Relaxed structures from a DFT study of SiH2 adsorbed on Si(100)-(2×1), with one H on each dimer atom

They can include metastable forms and reference structures, such as a clean host or a free molecule. Learned potentials proposed many of the starting structures, and made any amorphous part.

A slab (H26Si57), relaxed in r2SCAN+rVV10 with the first 32 atoms held:
83
Lattice="10.8715 0 0 0 10.8715 0 0 0 27" pbc="T T F"
H 0.806 0.806 5.006
H 6.239 0.804 5
H 1.912 1.912 5.006
H 7.35 1.914 5
H 3.524 3.524 5.006
H 8.957 3.522 5
H 4.63 4.63 5.006
H 10.068 4.632 5
H 0.804 6.239 5
H 6.242 6.242 5.006
H 7.348 7.348 5.006
H 1.914 7.35 5
H 3.522 8.957 5
H 8.959 8.959 5.006
H 4.632 10.068 5
H 10.066 10.066 5.006
Si 0 0 5.928
Si 5.436 0 5.928
Si 2.718 2.718 5.928
Si 8.154 2.718 5.928
Si 0 5.436 5.928
Si 5.436 5.436 5.928
Si 2.718 8.154 5.928
Si 8.154 8.154 5.928
Si 4.077 1.359 7.287
Si 9.513 1.359 7.287
Si 1.359 4.077 7.287
Si 6.795 4.077 7.287
Si 4.077 6.795 7.287
Si 9.513 6.795 7.287
Si 1.359 9.513 7.287
Si 6.795 9.513 7.287
Si 8.131 0.023 8.645
Si 5.459 2.695 8.645
Si 10.846 2.743 8.642
Si 8.177 5.413 8.643
Si 2.696 5.458 8.645
Si 0.024 8.13 8.645
Si 5.412 8.18 8.642
Si 2.741 10.849 8.643
Si 1.356 1.359 9.914
Si 4.078 4.076 9.921
Si 6.795 6.799 9.913
Si 9.513 9.512 9.919
Si 6.796 1.359 10.086
Si 9.511 4.076 10.085
Si 1.36 6.794 10.085
Si 4.078 9.515 10.085
Si 0.001 0.001 11.233
Si 2.714 2.715 11.23
Si 5.439 5.44 11.23
Si 8.153 8.153 11.233
Si 5.438 0 11.489
Si 8.155 2.716 11.489
Si 0 5.433 11.484
Si 2.721 8.154 11.483
Si 9.591 1.28 12.73
Si 3.998 1.438 12.722
Si 1.434 3.997 12.724
Si 6.717 4.156 12.722
Si 4.158 6.72 12.724
Si 9.436 6.869 12.723
Si 6.874 9.435 12.73
Si 1.286 9.59 12.722
Si 2.213 0.505 13.946
Si 0.51 2.209 13.949
Si 4.928 3.227 13.949
Si 3.225 4.929 13.935
Si 7.649 5.941 13.946
Si 5.946 7.644 13.949
Si 10.371 8.655 13.939
Si 8.668 10.358 13.945
H 2.591 0.121 15.339
H 0.133 2.587 15.343
H 2.849 5.306 15.331
H 8.033 5.564 15.339
H 5.567 8.021 15.343
H 10.749 8.277 15.333
H 8.3 10.726 15.343
H 6.535 1.585 16.128
Si 5.494 2.646 16.138
H 4.299 2.135 16.858
H 6.022 3.826 16.871

A slab (H26Si57), relaxed in r2SCAN+rVV10 with the first 32 atoms held:
83
Lattice="10.8715 0 0 0 10.8715 0 0 0 27" pbc="T T F"
H 0.806 0.806 5.006
H 6.239 0.804 5
H 1.912 1.912 5.006
H 7.35 1.914 5
H 3.524 3.524 5.006
H 8.957 3.522 5
H 4.63 4.63 5.006
H 10.068 4.632 5
H 0.804 6.239 5
H 6.242 6.242 5.006
H 7.348 7.348 5.006
H 1.914 7.35 5
H 3.522 8.957 5
H 8.959 8.959 5.006
H 4.632 10.068 5
H 10.066 10.066 5.006
Si 0 0 5.928
Si 5.436 0 5.928
Si 2.718 2.718 5.928
Si 8.154 2.718 5.928
Si 0 5.436 5.928
Si 5.436 5.436 5.928
Si 2.718 8.154 5.928
Si 8.154 8.154 5.928
Si 4.077 1.359 7.287
Si 9.513 1.359 7.287
Si 1.359 4.077 7.287
Si 6.795 4.077 7.287
Si 4.077 6.795 7.287
Si 9.513 6.795 7.287
Si 1.359 9.513 7.287
Si 6.795 9.513 7.287
Si 8.131 0.023 8.644
Si 5.459 2.695 8.644
Si 10.848 2.743 8.643
Si 8.177 5.413 8.644
Si 2.695 5.459 8.644
Si 0.024 8.13 8.645
Si 5.412 8.178 8.643
Si 2.741 10.849 8.644
Si 1.36 1.361 9.916
Si 4.077 4.077 9.918
Si 6.793 6.795 9.915
Si 9.513 9.512 9.918
Si 6.796 1.358 10.085
Si 9.514 4.078 10.085
Si 1.36 6.794 10.086
Si 4.076 9.512 10.085
Si 0.002 0.002 11.231
Si 2.718 2.718 11.234
Si 5.435 5.436 11.232
Si 8.152 8.152 11.231
Si 8.156 2.718 11.484
Si 0.002 5.436 11.489
Si 2.718 8.152 11.488
Si 5.436 10.87 11.484
Si 9.593 1.284 12.724
Si 4.001 1.434 12.723
Si 1.438 3.999 12.73
Si 6.72 4.154 12.722
Si 4.155 6.716 12.729
Si 9.435 6.874 12.723
Si 6.87 9.433 12.724
Si 1.28 9.591 12.723
Si 2.213 0.505 13.945
Si 0.51 2.209 13.948
Si 4.934 3.221 13.941
Si 3.232 4.923 13.947
Si 7.648 5.941 13.944
Si 5.946 7.644 13.947
Si 8.663 10.364 13.936
Si 10.366 8.66 13.952
H 2.596 0.128 15.337
H 0.13 2.585 15.342
H 5.314 2.843 15.335
H 2.865 5.292 15.345
H 8.023 5.554 15.337
H 5.568 8.023 15.341
H 8.288 10.739 15.333
H 1.069 7.029 16.181
Si 0.039 8.102 16.152
H 9.7 7.622 16.868
H 0.572 9.293 16.864

A slab (H26Si57), relaxed in r2SCAN+rVV10 with the first 32 atoms held:
83
Lattice="10.8715 0 0 0 10.8715 0 0 0 27" pbc="T T F"
H 0.806 0.806 5.006
H 6.239 0.804 5
H 1.912 1.912 5.006
H 7.35 1.914 5
H 3.524 3.524 5.006
H 8.957 3.522 5
H 4.63 4.63 5.006
H 10.068 4.632 5
H 0.804 6.239 5
H 6.242 6.242 5.006
H 7.348 7.348 5.006
H 1.914 7.35 5
H 3.522 8.957 5
H 8.959 8.959 5.006
H 4.632 10.068 5
H 10.066 10.066 5.006
Si 0 0 5.928
Si 5.436 0 5.928
Si 2.718 2.718 5.928
Si 8.154 2.718 5.928
Si 0 5.436 5.928
Si 5.436 5.436 5.928
Si 2.718 8.154 5.928
Si 8.154 8.154 5.928
Si 4.077 1.359 7.287
Si 9.513 1.359 7.287
Si 1.359 4.077 7.287
Si 6.795 4.077 7.287
Si 4.077 6.795 7.287
Si 9.513 6.795 7.287
Si 1.359 9.513 7.287
Si 6.795 9.513 7.287
Si 8.133 0.021 8.644
Si 5.46 2.694 8.644
Si 10.846 2.741 8.64
Si 8.178 5.412 8.646
Si 2.694 5.46 8.642
Si 0.024 8.131 8.646
Si 5.413 8.179 8.64
Si 2.742 10.847 8.646
Si 1.35 1.356 9.913
Si 4.076 4.078 9.912
Si 6.798 6.803 9.913
Si 9.513 9.512 9.923
Si 6.797 1.357 10.084
Si 9.517 4.075 10.087
Si 1.36 6.794 10.088
Si 4.079 9.509 10.087
Si 10.87 0.001 11.24
Si 2.708 2.72 11.219
Si 5.434 5.446 11.219
Si 8.153 8.155 11.24
Si 8.162 2.709 11.486
Si 0.004 5.433 11.491
Si 2.721 8.149 11.491
Si 5.445 10.864 11.486
Si 9.589 1.278 12.742
Si 3.985 1.422 12.695
Si 1.442 3.994 12.732
Si 6.732 4.168 12.695
Si 4.16 6.712 12.732
Si 9.437 6.867 12.728
Si 6.876 9.436 12.742
Si 1.286 9.588 12.728
Si 2.214 0.507 13.949
Si 4.96 3.193 13.864
Si 3.249 4.905 13.946
Si 7.647 5.94 13.949
Si 10.372 8.654 13.947
Si 0.51 2.209 13.954
Si 5.945 7.644 13.954
Si 8.67 10.355 13.959
H 5.706 0.845 15.094
H 7.306 2.447 15.097
H 2.616 0.132 15.337
H 0.138 2.589 15.349
H 8.022 5.538 15.337
H 5.564 8.015 15.349
H 10.755 8.271 15.338
H 2.896 5.258 15.353
H 8.314 10.711 15.366
H 5.104 3.046 15.549
Si 6.207 1.943 16.011

A slab (H26Si57), relaxed in r2SCAN+rVV10 with the first 32 atoms held:
83
Lattice="10.8715 0 0 0 10.8715 0 0 0 27" pbc="T T F"
H 0.806 0.806 5.006
H 6.239 0.804 5
H 1.912 1.912 5.006
H 7.35 1.914 5
H 3.524 3.524 5.006
H 8.957 3.522 5
H 4.63 4.63 5.006
H 10.068 4.632 5
H 0.804 6.239 5
H 6.242 6.242 5.006
H 7.348 7.348 5.006
H 1.914 7.35 5
H 3.522 8.957 5
H 8.959 8.959 5.006
H 4.632 10.068 5
H 10.066 10.066 5.006
Si 0 0 5.928
Si 5.436 0 5.928
Si 2.718 2.718 5.928
Si 8.154 2.718 5.928
Si 0 5.436 5.928
Si 5.436 5.436 5.928
Si 2.718 8.154 5.928
Si 8.154 8.154 5.928
Si 4.077 1.359 7.287
Si 9.513 1.359 7.287
Si 1.359 4.077 7.287
Si 6.795 4.077 7.287
Si 4.077 6.795 7.287
Si 9.513 6.795 7.287
Si 1.359 9.513 7.287
Si 6.795 9.513 7.287
Si 8.13 0.024 8.644
Si 5.458 2.696 8.644
Si 10.849 2.741 8.644
Si 8.178 5.412 8.643
Si 2.694 5.46 8.644
Si 0.023 8.131 8.644
Si 5.413 8.177 8.643
Si 2.742 10.847 8.643
Si 1.359 1.357 9.916
Si 4.076 4.078 9.918
Si 6.797 6.795 9.915
Si 9.513 9.513 9.918
Si 6.794 1.36 10.085
Si 9.514 4.078 10.085
Si 1.358 6.796 10.086
Si 4.076 9.511 10.085
Si 0 0 11.233
Si 2.716 2.717 11.231
Si 5.438 5.438 11.23
Si 8.154 8.154 11.233
Si 5.434 0 11.484
Si 8.154 2.72 11.484
Si 0 5.438 11.489
Si 2.716 8.154 11.489
Si 9.589 1.285 12.722
Si 3.997 1.435 12.724
Si 1.438 3.999 12.723
Si 6.719 4.158 12.724
Si 4.155 6.717 12.723
Si 9.435 6.874 12.729
Si 6.87 9.437 12.722
Si 1.28 9.591 12.73
Si 2.208 0.51 13.948
Si 0.505 2.213 13.945
Si 4.927 3.227 13.935
Si 7.644 5.946 13.948
Si 5.941 7.65 13.944
Si 10.358 8.668 13.946
Si 8.656 10.37 13.941
Si 3.225 4.93 13.951
H 2.588 0.134 15.342
H 0.12 2.589 15.338
H 5.302 2.852 15.332
H 8.021 5.567 15.342
H 5.565 8.034 15.337
H 10.725 8.299 15.345
H 8.277 10.748 15.334
Si 2.679 5.479 16.154
H 1.642 6.543 16.191
H 2.159 4.28 16.861
H 3.888 5.964 16.87
